Relaxed crystal structures

FeIn3 (P42/mnm), relaxed in r2SCAN:
{"group": "P4_2/mnm", "cell": {"a": 6.753, "c": 7.652}, "sites": [["Fe", "4f", 0.1298, 0.1298, 0], ["In", "4c", 0, 0.5, 0], ["In", "8j", 0.3339, 0.3339, 0.2529]]}

FeIn3 (P42/mnm), no spin, relaxed in r2SCAN:
{"group": "P4_2/mnm", "cell": {"a": 6.819, "c": 7.16}, "sites": [["Fe", "4f", 0.1537, 0.1537, 0], ["In", "4c", 0, 0.5, 0], ["In", "8j", 0.3443, 0.3443, 0.2618]]}
